Relaxed structures: amorphous Si0.6La0.4O1.1N0.47 on 4H-SiC

The learned potential PET-MAD made the insulator by melting and quenching. DFT then relaxed each cell, the stacks only partly.

A periodic stack with two interfaces, and hydrogen caps where the channel is cut (C120H24La16N22O51Si144), relaxed in r2SCAN:
377
Lattice="9.2284 5.328 0 -9.2284 5.328 0 0 0 45.525" pbc="T T T"
Si -1.534 2.671 0.047
Si 4.613 2.718 0.026
Si 3.107 5.311 0.029
Si -4.643 2.723 0.084
Si -3.08 5.341 0.061
Si -1.587 8.001 0.102
Si -0.007 5.315 0.18
C 1.535 9.726 0.522
C 0.018 1.772 0.571
C 3.066 1.797 0.553
C -4.646 4.495 0.631
C 4.661 4.485 0.632
C 7.679 4.463 0.595
C 3.048 7.111 0.552
C -3.1 1.814 0.67
C -1.553 4.437 0.695
C 1.559 4.468 0.697
C -3.109 7.109 0.664
C -0.036 7.118 0.666
Si 0.008 1.773 2.483
Si 3.072 1.773 2.471
Si 1.548 4.437 2.544
Si 7.688 4.448 2.502
Si -4.624 4.458 2.514
Si 4.627 4.451 2.515
Si -3.087 7.099 2.54
Si 0 7.115 2.538
Si 3.066 7.106 2.495
Si 6.148 7.105 2.531
Si 1.541 9.756 2.458
Si -1.545 4.433 2.552
C -1.538 0.888 3.142
C 1.538 0.888 3.142
C -6.152 3.552 3.142
C -3.076 3.552 3.142
C 0 3.552 3.142
C 3.076 3.552 3.142
C 6.152 3.552 3.142
C -4.614 6.216 3.142
C -1.538 6.216 3.142
C 1.538 6.216 3.142
C 4.614 6.216 3.142
C 0 8.88 3.142
Si -1.538 0.888 5.036
Si 1.538 0.888 5.036
Si -6.152 3.552 5.036
Si -3.076 3.552 5.036
Si 0 3.552 5.036
Si 3.076 3.552 5.036
Si 6.152 3.552 5.036
Si -4.614 6.216 5.036
Si -1.538 6.216 5.036
Si 1.538 6.216 5.036
Si 4.614 6.216 5.036
Si 0 8.88 5.036
C -3.076 1.776 5.666
C 0 1.776 5.666
C 3.076 1.776 5.666
C -7.69 4.44 5.666
C -4.614 4.44 5.666
C -1.538 4.44 5.666
C 1.538 4.44 5.666
C 4.614 4.44 5.666
C 7.69 4.44 5.666
C -3.076 7.104 5.666
C 0 7.104 5.666
C 3.076 7.104 5.666
Si -3.076 1.776 7.554
Si 0 1.776 7.554
Si 3.076 1.776 7.554
Si -7.69 4.44 7.554
Si -4.614 4.44 7.554
Si -1.538 4.44 7.554
Si 1.538 4.44 7.554
Si 4.614 4.44 7.554
Si 7.69 4.44 7.554
Si -3.076 7.104 7.554
Si 0 7.104 7.554
Si 3.076 7.104 7.554
C 0 0 8.178
C -4.614 2.664 8.178
C -1.538 2.664 8.178
C 1.538 2.664 8.178
C 4.614 2.664 8.178
C -6.152 5.328 8.178
C -3.076 5.328 8.178
C 0 5.328 8.178
C 3.076 5.328 8.178
C 6.152 5.328 8.178
C -1.538 7.992 8.178
C 1.538 7.992 8.178
Si 0 0 10.071
Si -4.614 2.664 10.071
Si -1.538 2.664 10.071
Si 1.538 2.664 10.071
Si 4.614 2.664 10.071
Si -6.152 5.328 10.071
Si -3.076 5.328 10.071
Si 0 5.328 10.071
Si 3.076 5.328 10.071
Si 6.152 5.328 10.071
Si -1.538 7.992 10.071
Si 1.538 7.992 10.071
C -3.076 1.776 10.702
C 0 1.776 10.702
C 3.076 1.776 10.702
C -7.69 4.44 10.702
C -4.614 4.44 10.702
C -1.538 4.44 10.702
C 1.538 4.44 10.702
C 4.614 4.44 10.702
C 7.69 4.44 10.702
C -3.076 7.104 10.702
C 0 7.104 10.702
C 3.076 7.104 10.702
H -3.076 1.776 11.772
H 0 1.776 11.772
H 3.076 1.776 11.772
H -7.69 4.44 11.772
H -4.614 4.44 11.772
H -1.538 4.44 11.772
H 1.538 4.44 11.772
H 4.614 4.44 11.772
H 7.69 4.44 11.772
H -3.076 7.104 11.772
H 0 7.104 11.772
H 3.076 7.104 11.772
H -3.076 1.776 15.632
H 0 1.776 15.632
H 3.076 1.776 15.632
H -7.69 4.44 15.632
H -4.614 4.44 15.632
H -1.538 4.44 15.632
H 1.538 4.44 15.632
H 4.614 4.44 15.632
H 7.69 4.44 15.632
H -3.076 7.104 15.632
H 0 7.104 15.632
H 3.076 7.104 15.632
C -3.076 1.776 16.702
C 0 1.776 16.702
C 3.076 1.776 16.702
C -7.69 4.44 16.702
C -4.614 4.44 16.702
C -1.538 4.44 16.702
C 1.538 4.44 16.702
C 4.614 4.44 16.702
C 7.69 4.44 16.702
C -3.076 7.104 16.702
C 0 7.104 16.702
C 3.076 7.104 16.702
Si 0 0 17.333
Si -4.614 2.664 17.333
Si -1.538 2.664 17.333
Si 1.538 2.664 17.333
Si 4.614 2.664 17.333
Si -6.152 5.328 17.333
Si -3.076 5.328 17.333
Si 0 5.328 17.333
Si 3.076 5.328 17.333
Si 6.152 5.328 17.333
Si -1.538 7.992 17.333
Si 1.538 7.992 17.333
C 0 0 19.227
C -4.614 2.664 19.227
C -1.538 2.664 19.227
C 1.538 2.664 19.227
C 4.614 2.664 19.227
C -6.152 5.328 19.227
C -3.076 5.328 19.227
C 0 5.328 19.227
C 3.076 5.328 19.227
C 6.152 5.328 19.227
C -1.538 7.992 19.227
C 1.538 7.992 19.227
Si -3.076 1.776 19.85
Si 0 1.776 19.85
Si 3.076 1.776 19.85
Si -7.69 4.44 19.85
Si -4.614 4.44 19.85
Si -1.538 4.44 19.85
Si 1.538 4.44 19.85
Si 4.614 4.44 19.85
Si 7.69 4.44 19.85
Si -3.076 7.104 19.85
Si 0 7.104 19.85
Si 3.076 7.104 19.85
C -3.076 1.776 21.738
C 0 1.776 21.738
C 3.076 1.776 21.738
C -7.69 4.44 21.738
C -4.614 4.44 21.738
C -1.538 4.44 21.738
C 1.538 4.44 21.738
C 4.614 4.44 21.738
C 7.69 4.44 21.738
C -3.076 7.104 21.738
C 0 7.104 21.738
C 3.076 7.104 21.738
Si -1.538 0.888 22.369
Si 1.538 0.888 22.369
Si -6.152 3.552 22.369
Si -3.076 3.552 22.369
Si 0 3.552 22.369
Si 3.076 3.552 22.369
Si 6.152 3.552 22.369
Si -4.614 6.216 22.369
Si -1.538 6.216 22.369
Si 1.538 6.216 22.369
Si 4.614 6.216 22.369
Si 0 8.88 22.369
C -1.538 0.888 24.262
C 1.538 0.888 24.262
C -6.152 3.552 24.262
C -3.076 3.552 24.262
C 0 3.552 24.262
C 3.076 3.552 24.262
C 6.152 3.552 24.262
C -4.614 6.216 24.262
C -1.538 6.216 24.262
C 1.538 6.216 24.262
C 4.614 6.216 24.262
C 0 8.88 24.262
Si -0.008 1.773 24.905
Si 3.075 1.777 24.86
Si -7.686 4.445 24.879
Si -4.604 4.443 24.897
Si -1.54 4.434 24.895
Si 1.545 4.437 24.891
Si 4.607 4.433 24.878
Si -3.064 7.098 24.936
Si -0.006 7.101 24.874
Si 3.078 7.097 24.874
Si 6.153 7.092 24.893
Si -1.534 9.762 24.903
C 4.6 4.409 26.74
C -6.158 7.091 26.717
C 0.004 7.087 26.736
C -0.019 1.763 26.82
C -7.668 4.443 26.754
C -4.587 4.437 26.802
C -1.535 4.41 26.767
C 1.557 4.425 26.775
C 3.078 7.087 26.755
C 6.137 7.053 26.793
C -1.524 9.752 26.795
C -3.044 7.086 26.94
Si 1.547 7.978 27.279
Si 4.595 7.969 27.348
Si -1.576 2.63 27.429
Si 1.53 2.648 27.359
Si 4.58 2.643 27.383
Si -6.131 5.331 27.358
Si 0.021 5.309 27.376
Si 6.136 5.255 27.377
Si -3.026 5.27 27.522
Si 3.077 5.327 27.453
Si -1.456 8.002 27.486
Si 0.018 10.638 27.462
O 1.454 7.998 28.915
O 1.611 2.453 29.017
O -4.598 2.726 28.993
O 5.956 5.001 29.014
O -6.028 5.587 29
N 4.328 2.732 29.142
N 0.018 5.247 29.064
N -1.752 2.738 29.191
N 3.203 5.358 29.159
O -1.159 8.095 29.157
N 0.091 10.489 29.153
N -2.865 5.009 29.33
Si 4.518 4.447 29.617
Si 2.945 1.742 29.687
Si 0.303 8.925 29.744
Si -3.357 3.337 29.823
Si -1.168 4.346 29.76
La 1.431 6.192 30.746
La -0.267 1.318 30.995
La -3.121 7.168 30.966
O 4.879 4.239 31.223
O -0.805 3.96 31.296
N -6.559 6.777 31.315
N 0.887 8.677 31.289
O -3.585 3.248 31.385
O 2.271 4.125 31.7
O -1.286 6.573 32.05
La -5.886 4.453 32.346
Si 3.755 4.573 32.4
O -3.925 5.717 32.444
Si 2.321 2.629 32.484
O 8.242 5.402 32.721
N 3.694 6.139 32.781
La -2.186 4.557 33.15
O 0.907 2.32 33.155
O 3.69 3.178 33.317
La -0.351 8.405 33.255
O -4.504 3.156 34.076
Si 3.66 7.092 34.13
N 2.098 7.785 34.298
O -6.681 5.08 34.434
La -0.506 1.122 34.713
O -2.587 8.056 34.814
O -0.407 6.457 34.916
O -2.272 2.739 35.312
Si 1.926 9.192 35.295
Si -3.869 2.696 35.599
N 4.421 6.567 35.626
N 0.281 9.528 35.559
O 2.53 4.246 35.651
Si -1.713 7.033 35.681
O -2.445 5.593 36.035
O 0.915 1.921 36.348
La 5.02 4.158 36.252
La 1.526 6.202 36.335
Si 1.983 3.105 36.702
O 7.45 5.352 36.787
O 2.432 8.527 36.803
N -4.279 3.867 36.861
Si -0.643 9.528 36.965
N -1.276 7.894 37.132
O 3.365 2.404 37.2
Si -2.948 4.796 37.362
N 0.953 4.019 37.714
Si -5.611 3.547 37.933
La -0.466 2.097 38.32
O -2.067 3.815 38.288
O -3.024 6.162 38.416
O 0.17 10.014 38.351
O 4.832 4.144 38.529
Si -1.608 7.158 38.614
N -6.226 4.835 38.818
O -0.465 6.03 38.9
O 4.017 7.749 39.042
Si 0.758 4.869 39.154
Si -7.787 5.019 39.354
O 2.069 5.748 39.373
La -5.274 7.13 39.363
O 1.366 1.295 39.726
O -1.866 8.186 39.758
La 4.256 5.552 40.047
O 0.044 3.819 40.178
La -2.121 4.689 40.565
O -4.412 5.216 40.824
O 1.177 9.603 40.809
La -5.666 3.625 41.346
O -1.204 0.903 41.65
N 3.329 3.334 41.656
O 5.705 4.473 41.717
La -1.163 9.148 41.716
N -3.209 2.734 41.834
N -0.892 6.488 42.005
O -3.327 7.318 41.955
O 1.599 5.395 42.093
La 1.268 1.205 42.342
Si 4.877 3.229 42.353
Si -2.242 1.492 42.742
Si 2.393 4.155 42.876
Si 0.505 6.257 42.931
Si -2.262 6.628 43.003
Si -3.145 3.592 43.349
O -6.302 5.346 43.716
O 1.234 7.574 43.726
N 1.56 2.988 43.769
N -2.991 5.276 43.787
O 6.368 5.681 43.828
O -0.017 10.558 43.818
N -1.745 2.736 43.864
O 4.747 2.902 43.94
O 3.201 5.162 43.924
O -4.561 2.979 43.972
O -1.77 7.875 43.98
O -0.025 5.286 44.098
Si -6.188 5.346 45.349
Si 1.465 7.927 45.408
Si 0.005 10.63 45.438
Si 1.537 2.745 45.455
Si 6.184 5.42 45.473

A periodic stack with two interfaces, and hydrogen caps where the channel is cut (C120H24La16N22O51Si144), relaxed in r2SCAN:
377
Lattice="9.2284 5.328 0 -9.2284 5.328 0 0 0 45.8787" pbc="T T T"
Si -1.553 2.679 0.038
Si 1.537 2.671 0.039
Si 0.004 5.33 0.043
Si 1.556 7.989 0.045
Si -9.218 5.323 0.063
Si -3.048 5.346 0.11
Si -6.152 5.354 0.102
C -3.069 7.147 0.549
C -3.079 1.794 0.595
C -0.005 1.777 0.612
C 1.528 4.443 0.632
C 4.625 4.45 0.607
C 7.679 4.474 0.567
C 0.009 7.107 0.627
C 3.103 7.105 0.559
C 3.083 1.798 0.672
C -7.68 4.438 0.674
C -1.526 4.449 0.704
C -4.608 4.49 0.661
Si -0.004 1.774 2.52
Si 3.082 1.785 2.535
Si -4.613 4.447 2.538
Si 1.539 4.439 2.514
Si 4.621 4.443 2.479
Si 7.681 4.449 2.475
Si -3.076 7.121 2.49
Si 0 7.103 2.512
Si 3.085 7.096 2.483
Si 6.15 7.098 2.484
Si 1.538 9.764 2.543
Si -1.535 4.438 2.552
C -1.538 0.888 3.142
C 1.538 0.888 3.142
C -6.152 3.552 3.142
C -3.076 3.552 3.142
C 0 3.552 3.142
C 3.076 3.552 3.142
C 6.152 3.552 3.142
C -4.614 6.216 3.142
C -1.538 6.216 3.142
C 1.538 6.216 3.142
C 4.614 6.216 3.142
C 0 8.88 3.142
Si -1.538 0.888 5.036
Si 1.538 0.888 5.036
Si -6.152 3.552 5.036
Si -3.076 3.552 5.036
Si 0 3.552 5.036
Si 3.076 3.552 5.036
Si 6.152 3.552 5.036
Si -4.614 6.216 5.036
Si -1.538 6.216 5.036
Si 1.538 6.216 5.036
Si 4.614 6.216 5.036
Si 0 8.88 5.036
C -3.076 1.776 5.666
C 0 1.776 5.666
C 3.076 1.776 5.666
C -7.69 4.44 5.666
C -4.614 4.44 5.666
C -1.538 4.44 5.666
C 1.538 4.44 5.666
C 4.614 4.44 5.666
C 7.69 4.44 5.666
C -3.076 7.104 5.666
C 0 7.104 5.666
C 3.076 7.104 5.666
Si -3.076 1.776 7.554
Si 0 1.776 7.554
Si 3.076 1.776 7.554
Si -7.69 4.44 7.554
Si -4.614 4.44 7.554
Si -1.538 4.44 7.554
Si 1.538 4.44 7.554
Si 4.614 4.44 7.554
Si 7.69 4.44 7.554
Si -3.076 7.104 7.554
Si 0 7.104 7.554
Si 3.076 7.104 7.554
C 0 0 8.178
C -4.614 2.664 8.178
C -1.538 2.664 8.178
C 1.538 2.664 8.178
C 4.614 2.664 8.178
C -6.152 5.328 8.178
C -3.076 5.328 8.178
C 0 5.328 8.178
C 3.076 5.328 8.178
C 6.152 5.328 8.178
C -1.538 7.992 8.178
C 1.538 7.992 8.178
Si 0 0 10.071
Si -4.614 2.664 10.071
Si -1.538 2.664 10.071
Si 1.538 2.664 10.071
Si 4.614 2.664 10.071
Si -6.152 5.328 10.071
Si -3.076 5.328 10.071
Si 0 5.328 10.071
Si 3.076 5.328 10.071
Si 6.152 5.328 10.071
Si -1.538 7.992 10.071
Si 1.538 7.992 10.071
C -3.076 1.776 10.702
C 0 1.776 10.702
C 3.076 1.776 10.702
C -7.69 4.44 10.702
C -4.614 4.44 10.702
C -1.538 4.44 10.702
C 1.538 4.44 10.702
C 4.614 4.44 10.702
C 7.69 4.44 10.702
C -3.076 7.104 10.702
C 0 7.104 10.702
C 3.076 7.104 10.702
H -3.076 1.776 11.772
H 0 1.776 11.772
H 3.076 1.776 11.772
H -7.69 4.44 11.772
H -4.614 4.44 11.772
H -1.538 4.44 11.772
H 1.538 4.44 11.772
H 4.614 4.44 11.772
H 7.69 4.44 11.772
H -3.076 7.104 11.772
H 0 7.104 11.772
H 3.076 7.104 11.772
H -3.076 1.776 15.632
H 0 1.776 15.632
H 3.076 1.776 15.632
H -7.69 4.44 15.632
H -4.614 4.44 15.632
H -1.538 4.44 15.632
H 1.538 4.44 15.632
H 4.614 4.44 15.632
H 7.69 4.44 15.632
H -3.076 7.104 15.632
H 0 7.104 15.632
H 3.076 7.104 15.632
C -3.076 1.776 16.702
C 0 1.776 16.702
C 3.076 1.776 16.702
C -7.69 4.44 16.702
C -4.614 4.44 16.702
C -1.538 4.44 16.702
C 1.538 4.44 16.702
C 4.614 4.44 16.702
C 7.69 4.44 16.702
C -3.076 7.104 16.702
C 0 7.104 16.702
C 3.076 7.104 16.702
Si 0 0 17.333
Si -4.614 2.664 17.333
Si -1.538 2.664 17.333
Si 1.538 2.664 17.333
Si 4.614 2.664 17.333
Si -6.152 5.328 17.333
Si -3.076 5.328 17.333
Si 0 5.328 17.333
Si 3.076 5.328 17.333
Si 6.152 5.328 17.333
Si -1.538 7.992 17.333
Si 1.538 7.992 17.333
C 0 0 19.227
C -4.614 2.664 19.227
C -1.538 2.664 19.227
C 1.538 2.664 19.227
C 4.614 2.664 19.227
C -6.152 5.328 19.227
C -3.076 5.328 19.227
C 0 5.328 19.227
C 3.076 5.328 19.227
C 6.152 5.328 19.227
C -1.538 7.992 19.227
C 1.538 7.992 19.227
Si -3.076 1.776 19.85
Si 0 1.776 19.85
Si 3.076 1.776 19.85
Si -7.69 4.44 19.85
Si -4.614 4.44 19.85
Si -1.538 4.44 19.85
Si 1.538 4.44 19.85
Si 4.614 4.44 19.85
Si 7.69 4.44 19.85
Si -3.076 7.104 19.85
Si 0 7.104 19.85
Si 3.076 7.104 19.85
C -3.076 1.776 21.738
C 0 1.776 21.738
C 3.076 1.776 21.738
C -7.69 4.44 21.738
C -4.614 4.44 21.738
C -1.538 4.44 21.738
C 1.538 4.44 21.738
C 4.614 4.44 21.738
C 7.69 4.44 21.738
C -3.076 7.104 21.738
C 0 7.104 21.738
C 3.076 7.104 21.738
Si -1.538 0.888 22.369
Si 1.538 0.888 22.369
Si -6.152 3.552 22.369
Si -3.076 3.552 22.369
Si 0 3.552 22.369
Si 3.076 3.552 22.369
Si 6.152 3.552 22.369
Si -4.614 6.216 22.369
Si -1.538 6.216 22.369
Si 1.538 6.216 22.369
Si 4.614 6.216 22.369
Si 0 8.88 22.369
C -1.538 0.888 24.262
C 1.538 0.888 24.262
C -6.152 3.552 24.262
C -3.076 3.552 24.262
C 0 3.552 24.262
C 3.076 3.552 24.262
C 6.152 3.552 24.262
C -4.614 6.216 24.262
C -1.538 6.216 24.262
C 1.538 6.216 24.262
C 4.614 6.216 24.262
C 0 8.88 24.262
Si -0.006 1.781 24.898
Si 3.065 1.783 24.865
Si -4.607 4.43 24.854
Si -1.54 4.439 24.887
Si 1.536 4.434 24.889
Si 4.623 4.429 24.905
Si 7.686 4.442 24.922
Si -3.066 7.103 24.917
Si -0.002 7.097 24.896
Si 3.073 7.098 24.877
Si 6.158 7.096 24.918
Si 1.528 9.758 24.856
C -1.556 4.423 26.748
C 3.069 7.089 26.746
C -0.009 1.778 26.761
C 3.041 1.762 26.794
C -4.617 4.405 26.79
C 1.541 4.425 26.768
C 4.617 4.391 26.793
C -3.07 7.08 26.805
C -0.009 7.084 26.778
C 6.157 7.088 26.842
C 1.519 9.732 26.785
C -1.533 9.762 26.817
Si -6.165 5.303 27.042
Si -0.016 5.304 27.344
Si 3.085 5.296 27.322
Si 0 0.029 27.421
Si -1.525 2.666 27.427
Si -3.074 5.303 27.449
Si -4.614 7.925 27.448
Si 1.511 7.942 27.44
Si 4.606 7.945 27.39
Si 1.493 2.665 27.497
Si 6.142 5.286 27.494
Si -1.526 7.979 27.463
O -0.085 5.121 28.985
O -3.154 5.154 29.045
O -9.053 5.412 29.021
O 3.178 5.467 28.987
O -4.769 7.756 29.035
O -1.365 2.792 29.086
O 6.098 5.24 29.111
N 1.683 7.812 29.136
O 4.455 7.827 29.061
O -1.416 7.957 29.073
N 1.374 2.767 29.196
Si 3.107 7.003 29.611
Si -0.007 3.592 29.715
La 7.856 4.668 30.643
La 4.291 3.89 30.731
La -7.283 6.062 30.707
La -1.898 6.177 30.66
Si 1.308 7.873 30.908
O -0.279 3.974 31.251
N 2.887 7.073 31.267
N -2.818 8.199 31.391
N 0.769 9.344 31.426
O 0.261 6.754 31.548
La -3.8 2.799 31.656
N 2.715 2.77 32.021
O 5.267 5.825 32.388
N -4.463 4.574 32.686
La 1.437 5.126 32.719
N 0.7 0.991 32.883
Si -2.71 8.315 33.016
Si 2.096 1.971 33.351
O 7.221 4.516 33.414
O -1.753 2.559 33.471
O 5.081 3.492 33.703
Si -0.266 2.018 33.812
Si 5.636 5.096 33.782
O -2.01 7.193 33.908
Si -5.511 4.669 34.01
La 0.277 8.935 34.028
O 2.373 9.16 33.961
O 1.028 3.119 34.118
O -6.048 6.363 34.225
O 1.373 6.63 34.582
N 5.288 5.77 35.244
O -0.462 1.448 35.336
N -4.776 4.237 35.526
La -3.811 6.813 35.472
La -2.877 2.558 35.715
Si 1.796 6.348 36.118
O 2.814 5.064 36.204
O -0.591 9.668 36.352
O 4.722 3.289 36.55
Si 4.457 4.887 36.491
Si -0.541 0.596 36.727
O 0.369 6.038 36.87
Si -5.568 3.713 36.95
O -2.339 6.119 37.141
N 2.698 7.507 37.11
O -1.901 1.297 37.335
O -6.217 5.066 37.617
O -4.221 3.363 37.914
Si -0.912 5.811 37.855
N 0.482 0.78 38.028
N 4.734 5.662 38.04
Si 3.282 6.481 38.504
O -0.895 4.394 38.607
Si -7.259 5.777 38.689
O -2.994 8.889 38.837
La -0.631 9.144 38.842
O -0.729 6.857 39.12
La -4.117 6.918 39.169
O 2.389 5.257 39.253
Si 5.696 5.018 39.375
N 2.703 1.693 39.535
La -1.196 2.256 39.494
Si -4.432 3.282 39.593
O 3.479 7.627 39.647
O -7.632 4.514 39.752
O 7.199 5.432 39.981
O -4.544 4.799 40.075
O -3.305 2.561 40.443
O 0.577 3.021 40.789
Si 3.08 4.803 40.786
N 4.725 5.047 40.754
La 0.039 5.468 40.895
Si 1.97 2.173 40.978
O -3.56 7.095 41.34
Si -7.524 4.353 41.396
O 2.173 5.867 41.625
N 2.936 3.341 41.797
N 0.256 8.88 41.837
O -6.167 3.698 41.943
N -7.473 6.053 41.97
O -1.736 4.595 42.139
La 6.42 3.838 42.387
La -4.429 5.295 42.433
La 4.156 6.819 42.731
Si 2.956 3.518 43.526
Si 0.146 8.595 43.467
Si -7.621 6.22 43.643
Si -1.519 4.438 43.706
N 5.977 5.414 43.975
O 4.371 2.698 44.147
N 2.981 5.07 44.131
N -1.306 8.147 44.099
N 1.65 2.512 44.171
O -8.913 5.3 44.231
O -1.509 2.919 44.276
O -4.557 3.03 44.265
O -2.847 5.243 44.332
O -0.195 5.219 44.262
O -6.295 5.451 44.312
O 1.468 8.08 44.263
Si 6.111 5.368 45.654
Si 4.59 2.702 45.844
Si 3.08 5.29 45.804
Si -1.498 8.034 45.794
Si -4.582 2.737 45.853
